Relaxed structures from a DFT study of an O vacancy near the interface of orthorhombic Hf0.5Zr0.5O2(100) on amorphous SiO2

They can include metastable forms and reference structures, such as a clean host or a free molecule. Learned potentials proposed many of the starting structures, and made any amorphous part.

A periodic cell (Hf50O347Si74Zr50), relaxed in HSE06:
521
Lattice="11.3553 11.343 0 -11.2586 11.343 0 0 0 25.8547" pbc="T T T"
O -1.598 7.96 0.033
O -1.547 19.304 0.027
O 2.913 5.981 0.134
O -0.097 10.214 0.074
O 2.954 17.323 0.137
O -0.038 21.56 0.077
O -6.33 7.634 0.236
O 5.004 7.619 0.198
O 7.303 8.852 0.233
O -4.507 12.4 0.188
O 6.807 12.381 0.209
O 0.386 6.779 0.309
O -4.02 8.842 0.251
O -1.936 13.22 0.291
O 9.377 13.221 0.289
O 0.421 18.104 0.325
O -8.838 10.904 0.381
O 2.461 10.862 0.393
O -6.337 15.472 0.399
O 4.978 15.473 0.407
Zr -2.181 4.117 0.96
Hf 1.124 4.972 0.972
Hf 3.592 9.21 0.965
Hf -7.733 9.268 1.042
Zr 2.484 13.088 1.038
Zr -8.849 13.153 0.968
Zr -2.13 15.46 0.964
Hf 1.179 16.292 0.965
Zr -0.006 8.564 1.24
Zr 0.036 19.902 1.235
Zr 4.656 5.824 1.307
Zr -4.476 10.675 1.291
Zr 6.798 10.665 1.339
Zr 4.698 17.167 1.307
Hf -3.08 7.387 1.403
Hf -0.804 11.919 1.442
Hf 10.504 11.925 1.445
Hf -5.339 14.119 1.365
Hf 5.979 14.12 1.375
Hf -3.038 18.739 1.388
O -2.52 10.743 1.759
O 8.783 10.754 1.77
O -7.016 12.966 1.794
O 4.324 12.965 1.822
O -0.387 3.731 1.863
O -4.714 6.205 1.879
O 1.888 8.518 1.895
O -0.338 15.062 1.863
O -4.661 17.553 1.877
O 1.921 19.808 1.884
O -6.004 10.087 2.403
O 5.162 10.13 2.394
O -3.576 14.669 2.439
O 7.733 14.67 2.445
O 0.92 1.08 2.464
O 2.01 3.384 2.458
O 0.973 12.39 2.474
O 2.058 14.709 2.484
O -2.419 5.607 2.594
O 3.15 5.57 2.617
O -1.423 7.929 2.575
O 4.176 7.861 2.618
O 3.193 16.915 2.619
O -2.373 16.951 2.595
O -1.402 19.282 2.573
O -7.147 7.897 2.661
O -0.283 10.218 2.71
O -0.235 21.56 2.707
O 6.537 12.338 2.77
O -4.785 12.361 2.756
O 0.697 6.219 2.925
O -3.831 8.709 2.95
O 7.418 8.789 2.897
O 0.734 17.545 2.942
O -8.296 10.764 3.047
O -5.977 15.423 2.987
O 5.33 15.427 2.996
O -1.515 1.634 3.107
O -1.465 12.973 3.103
Zr 0.247 2.843 3.625
Zr 2.43 7.347 3.61
Zr -6.672 11.856 3.622
Zr 0.29 14.192 3.633
Zr 2.466 18.676 3.615
Zr -4.25 5.125 3.659
Zr -2.044 9.699 3.732
Zr 9.256 9.713 3.725
Zr 4.605 11.88 3.662
Zr -4.2 16.465 3.656
Hf 5.623 8.605 3.949
Hf 3.421 4.085 4.009
Hf -1.005 6.309 4.024
Hf -5.658 8.597 3.964
Hf -10.052 10.884 3.993
Hf 1.276 10.913 3.978
Hf -3.309 13.159 4.026
Hf 7.994 13.158 4.032
Hf 3.469 15.439 4.022
Hf -0.964 17.654 4.026
O -0.944 4.263 4.532
O -5.465 6.549 4.481
O 5.844 6.555 4.469
O 1.296 8.838 4.503
O -3.191 11.115 4.54
O -7.734 13.349 4.475
O 3.576 13.393 4.499
O -0.907 15.601 4.53
O 1.31 20.145 4.508
O 8.124 11.119 4.556
O 0.518 1.286 5.034
O 5.07 10.345 5.016
O -6.231 10.352 5.03
O 0.574 12.624 5.028
O 2.766 5.824 5.097
O -1.724 8.101 5.059
O -3.955 14.909 5.059
O 7.351 14.913 5.062
O 2.808 17.173 5.111
O -1.691 19.449 5.054
O 1.687 3.558 5.235
O -2.827 5.835 5.227
O 1.721 14.91 5.248
O -2.786 17.175 5.226
O -7.35 8.091 5.269
O 3.951 8.085 5.25
O -0.583 10.384 5.285
O -0.539 21.727 5.28
O -5.051 12.645 5.351
O 6.269 12.647 5.38
O 6.977 8.834 5.64
O 0.212 6.559 5.703
O -4.323 8.837 5.66
O -8.821 11.105 5.718
O 2.531 11.128 5.67
O -2.067 13.386 5.749
O -6.56 15.622 5.702
O 4.747 15.633 5.716
O 0.234 17.891 5.721
O 9.243 13.392 5.753
Zr -2.195 4.093 6.303
Zr 4.581 6.35 6.273
Zr 0.083 8.646 6.267
Zr -4.447 10.895 6.292
Zr 6.865 10.891 6.294
Zr -8.945 13.153 6.287
Zr 2.366 13.168 6.292
Zr -2.148 15.436 6.304
Zr 4.629 17.699 6.286
Zr 0.126 19.982 6.274
Hf 1.367 5.149 6.65
Hf -3.181 7.44 6.596
Hf -7.653 9.691 6.614
Hf 3.654 9.693 6.605
Hf -0.891 11.985 6.615
Hf 10.417 11.988 6.614
Hf -3.14 18.786 6.588
Hf -5.4 14.235 6.663
Hf 5.909 14.243 6.672
Hf 1.41 16.496 6.661
O -4.878 6.265 7.118
O 1.927 8.602 7.132
O -4.833 17.603 7.109
O 1.971 19.931 7.137
O -0.358 4.013 7.176
O -2.628 10.864 7.188
O 8.678 10.868 7.191
O -7.123 13.113 7.195
O 4.184 13.124 7.205
O -0.315 15.352 7.18
O 0.827 1.152 7.593
O -1.407 7.976 7.639
O 5.403 10.256 7.645
O 0.878 12.491 7.587
O -1.368 19.319 7.639
O 3.145 5.684 7.674
O -5.899 10.253 7.652
O -3.632 14.795 7.716
O 7.677 14.799 7.722
O 3.191 17.027 7.686
O -2.531 5.711 7.845
O -0.271 10.235 7.832
O -2.487 17.053 7.842
O -0.224 21.578 7.83
O 1.99 3.415 7.938
O -7.035 8.002 7.873
O 4.273 8.002 7.857
O 2.035 14.76 7.945
O -4.738 12.524 7.99
O 6.567 12.526 8.005
O 0.763 6.298 8.329
O -3.782 8.597 8.319
O 7.518 8.605 8.306
O 0.808 17.64 8.341
O -1.53 1.786 8.421
O -8.233 10.846 8.37
O 3.07 10.852 8.351
O -1.481 13.125 8.42
O -6.012 15.332 8.412
O 5.297 15.337 8.424
Zr 0.182 2.903 8.949
Zr -4.362 5.242 8.916
Zr 2.505 7.451 8.872
Zr -2.077 9.756 8.886
Zr 9.228 9.757 8.886
Zr -4.316 16.581 8.91
Zr 2.552 18.794 8.882
Zr -6.513 12 8.963
Zr 4.792 12.004 8.964
Zr 0.229 14.245 8.952
Hf -10.081 10.84 9.146
Hf 1.228 10.84 9.145
Hf -1.089 6.438 9.178
Hf -1.046 17.781 9.178
Hf 3.429 4.053 9.348
Hf -5.598 8.726 9.289
Hf 5.706 8.728 9.283
Hf -3.322 13.288 9.353
Hf 7.985 13.291 9.357
Hf 3.477 15.4 9.355
O -5.595 6.636 9.688
O 5.713 6.637 9.679
O 1.224 8.789 9.652
O 1.268 20.133 9.656
O -0.981 4.379 9.829
O -0.934 15.721 9.83
O -2.99 11.301 9.981
O 8.319 11.304 9.983
O -7.711 13.333 9.998
O 3.596 13.335 10.002
O 0.652 1.236 10.096
O 0.701 12.579 10.096
O 2.74 5.847 10.243
O -1.696 8.177 10.228
O -6.129 10.49 10.243
O 5.173 10.49 10.241
O -1.651 19.52 10.226
O 2.787 17.191 10.254
O -2.884 5.995 10.401
O -0.581 10.399 10.364
O -3.947 15.071 10.405
O 7.359 15.073 10.411
O -2.839 17.336 10.397
O -0.535 21.742 10.363
O -7.407 8.224 10.55
O 3.899 8.222 10.538
O 1.615 3.563 10.626
O -5.053 12.819 10.636
O 6.254 12.819 10.645
O 1.661 14.906 10.633
O -4.273 8.985 10.938
O 7.033 8.986 10.929
O 0.02 6.579 11.005
O -6.585 15.675 11.042
O 0.062 17.921 11.009
O -2.139 2.239 11.145
O -9.032 10.866 11.116
O 2.28 10.869 11.112
O -2.09 13.58 11.14
O 4.718 15.675 11.051
Zr 4.462 6.428 11.437
Zr 0.134 8.688 11.442
Zr 4.509 17.772 11.448
Zr 0.18 20.031 11.444
Zr -2.26 4.302 11.494
Zr -9.08 12.912 11.512
Zr 2.227 12.914 11.514
Zr -2.211 15.643 11.492
Zr -4.565 10.988 11.685
Zr 6.74 10.989 11.686
Hf -1.279 11.774 11.665
Hf 10.026 11.774 11.663
Hf 1.234 5.285 11.847
Hf -3.068 7.583 11.832
Hf -3.022 18.926 11.826
Hf 1.279 16.629 11.853
O 6.388 6.409 12.146
Hf -5.351 14.412 12.107
Hf 5.955 14.412 12.115
O -4.917 6.411 12.152
O 1.823 8.267 12.283
Hf -7.956 9.526 12.315
Hf 3.355 9.525 12.308
O 1.867 19.61 12.288
O -0.439 4.013 12.515
O -0.394 15.354 12.522
O 0.271 1.504 12.591
O -2.854 11.153 12.6
O 8.451 11.153 12.6
O 0.319 12.848 12.594
O 3.009 5.838 12.821
O 3.052 17.185 12.829
O -1.41 8.208 12.877
O -0.345 10.354 12.943
O -1.367 19.552 12.876
O -0.3 21.697 12.941
O -2.524 5.832 12.99
O -7.799 12.35 12.969
O 3.509 12.356 12.972
O -2.477 17.175 12.983
O -6.141 10.418 13.08
O 5.164 10.421 13.08
O -5.184 12.635 13.136
O 6.124 12.637 13.144
O -6.685 7.768 13.179
O 4.622 7.769 13.168
O -3.807 15.184 13.222
O 7.502 15.184 13.227
O 1.89 3.291 13.271
O 1.937 14.636 13.28
Si 0.278 2.885 13.406
Si 0.326 14.227 13.413
O -4.012 8.32 13.522
O 7.291 8.32 13.515
Si -5.193 7.272 13.565
Si 6.112 7.271 13.558
O -6.733 14.779 13.563
O 4.575 14.783 13.573
O 0.807 5.87 13.766
Si -6.474 11.871 13.781
Si 4.831 11.873 13.785
O 0.85 17.213 13.773
Si -0.968 9.299 14.019
Si -0.926 20.644 14.016
Si -3.492 5.185 14.143
Si -3.443 16.528 14.137
O -8.598 9.879 14.181
O 2.713 9.879 14.174
Si 2.282 6.143 14.313
Si 2.325 17.488 14.321
Si 3.163 3.524 14.38
Si 3.211 14.871 14.388
O -4.813 6.057 14.61
O -4.765 17.401 14.604
O 0.313 8.743 14.812
O 0.353 20.091 14.814
O -0.281 2.676 14.856
O -0.23 14.012 14.864
O -2.095 9.605 15.136
O 9.201 9.607 15.13
O 2.897 4.906 15.162
O 2.538 7.459 15.186
Si 1.881 8.945 15.176
O 2.943 16.253 15.17
O 2.576 18.805 15.195
Si 1.921 20.292 15.182
O -6.508 12.021 15.407
O 4.796 12.022 15.412
O -2.62 5.001 15.486
O -8.396 13.713 15.478
O 2.913 13.718 15.488
O -2.566 16.345 15.476
O -10.911 11.638 15.983
O 0.407 11.638 15.998
Si -0.253 1.771 16.191
Si -0.204 13.109 16.202
Si -7.163 13.176 16.369
Si 4.146 13.179 16.377
O -1.784 7.356 16.46
O -6.199 14.485 16.536
O 5.116 14.484 16.548
O -1.738 18.701 16.45
Si -2.081 8.945 16.631
O -1.753 12.92 16.61
O 9.553 12.931 16.602
Si -2.045 20.289 16.624
Si -1.904 5.771 16.731
O 1.795 9.556 16.693
Si -1.853 17.116 16.722
O 1.828 20.906 16.699
O -0.51 5.013 17.055
O -0.462 16.358 17.059
Si 0.56 10.492 17.158
Si 0.588 21.842 17.152
O 0.543 2.639 17.295
O 0.585 13.981 17.309
O -3.769 14.4 17.342
O -3.504 9.145 17.431
O 7.79 9.142 17.424
O -0.841 9.678 17.395
O 7.542 14.395 17.366
O -0.811 21.027 17.39
Si -5.23 14.912 17.756
Si 6.08 14.91 17.772
O -7.594 12.74 17.875
O 3.714 12.743 17.883
Si -2.559 13.505 17.876
Si 8.76 13.502 17.883
Si -0.217 3.81 18.113
O -2.686 5.561 18.111
Si -0.178 15.156 18.122
O -5.178 16.49 18.14
O -2.643 16.91 18.097
O 6.134 16.488 18.155
O -10.476 11.337 18.51
O 0.876 11.313 18.52
O -1.556 3.092 18.711
O -3.16 12.276 18.716
O 8.181 12.261 18.718
O -1.524 14.441 18.708
Si -4.214 8.904 18.897
Si 7.081 8.904 18.89
Si -3.98 5.796 19.01
Si -3.937 17.141 18.994
O -5.718 14.086 19.053
O 5.589 14.084 19.068
O -5.825 9.054 19.188
O 5.469 9.054 19.178
O 0.681 4.321 19.325
O -3.991 7.368 19.295
O 7.304 7.367 19.288
Si -7.021 13.183 19.346
O 0.715 15.661 19.34
Si 4.286 13.178 19.357
O 1.297 6.881 19.689
O 1.376 18.205 19.698
O -3.494 9.937 19.909
O 7.798 9.933 19.907
Si 0.334 10.924 19.993
Si -2.791 11.381 20.002
Si 8.517 11.369 20.015
O 0.653 20.682 20.022
Si 0.378 22.254 19.987
O 0.576 9.349 20.077
O -1.219 11.218 20.111
O -6.57 11.868 20.141
O 4.738 11.857 20.142
O 10.083 11.174 20.164
O -3.859 5.04 20.424
Si 1.172 5.418 20.369
O -8.193 8.695 20.431
O 3.101 8.698 20.419
O -7.974 13.991 20.395
O 3.338 13.975 20.418
O -3.807 16.378 20.403
Si 1.22 16.749 20.388
Si 1.566 8.21 20.577
Si -6.59 8.781 20.615
Si 4.706 8.779 20.604
Si 1.626 19.548 20.568
O 2.634 5.076 20.929
O 2.666 16.387 20.972
O -10.242 11.721 21.156
O 1.047 11.743 21.17
O 5.224 7.431 21.339
O -3.254 12.179 21.301
O 8.039 12.183 21.299
O -6.181 15.669 21.251
O 5.119 15.668 21.264
Si 3.56 3.881 21.445
O -6.07 7.438 21.357
Si 3.61 15.202 21.478
O 0.183 5.508 21.653
O -6.225 9.932 21.699
O 5.075 9.92 21.695
Si -6.569 11.497 21.721
Si 4.735 11.486 21.722
Si -4.665 15.93 21.691
Si 6.633 15.93 21.709
O 0.224 16.866 21.664
O 1.083 7.915 22.098
O 1.107 19.282 22.083
O -4.01 14.574 22.246
O 7.286 14.571 22.261
O -7.985 11.743 22.398
O 3.316 11.726 22.397
Si -4.008 12.982 22.441
Si 7.29 12.978 22.449
O -5.506 12.394 22.541
O 5.793 12.384 22.546
Si -9.56 11.951 22.586
Si 1.745 11.951 22.597
O -4.779 5.749 22.838
Si 0.466 6.595 22.828
O -4.717 17.095 22.816
Si 0.508 17.963 22.83
Si -5.807 7.002 22.896
Si 5.505 6.996 22.875
O 3.337 3.638 23.035
O 3.411 14.947 23.071
O 1.38 2.082 23.177
O 1.441 13.419 23.206
O 4.132 6.633 23.626
O 4.169 18.004 23.645
O -0.879 6.75 23.699
O 6.209 8.197 23.727
O -10.066 10.876 23.698
O 1.238 10.87 23.704
O -0.838 18.099 23.702
O 1.643 6.164 23.83
O -5.105 8.198 23.756
O -3.174 12.731 23.807
O 8.124 12.718 23.814
O 1.687 17.559 23.84
Si 2.486 2.818 24.15
Si 2.552 14.135 24.191
Si 2.863 6.887 24.624
Si 2.906 18.266 24.653
O 3.349 13.025 25.031
O -7.96 13.062 24.988
O 2.708 8.419 25.107
Si 5.935 8.661 25.23
O 2.755 19.793 25.156
Si -1.088 6.431 25.29
Si -5.4 8.661 25.257
Si -10.156 11.06 25.285
Si 1.147 11.055 25.291
Si -3.318 13.238 25.306
Si 7.986 13.22 25.316
Si -1.038 17.767 25.291
O 1.861 3.555 25.513
O 1.923 14.886 25.536
O -0.56 16.126 25.548
O -0.603 4.796 25.556
O -6.073 10.085 25.639
O 5.245 10.074 25.626
O -3.801 14.739 25.663
O 7.503 14.724 25.668
O 0.593 1.181 25.798
O -2.646 5.883 25.833
O 0.647 12.514 25.818
O -2.597 17.23 25.837
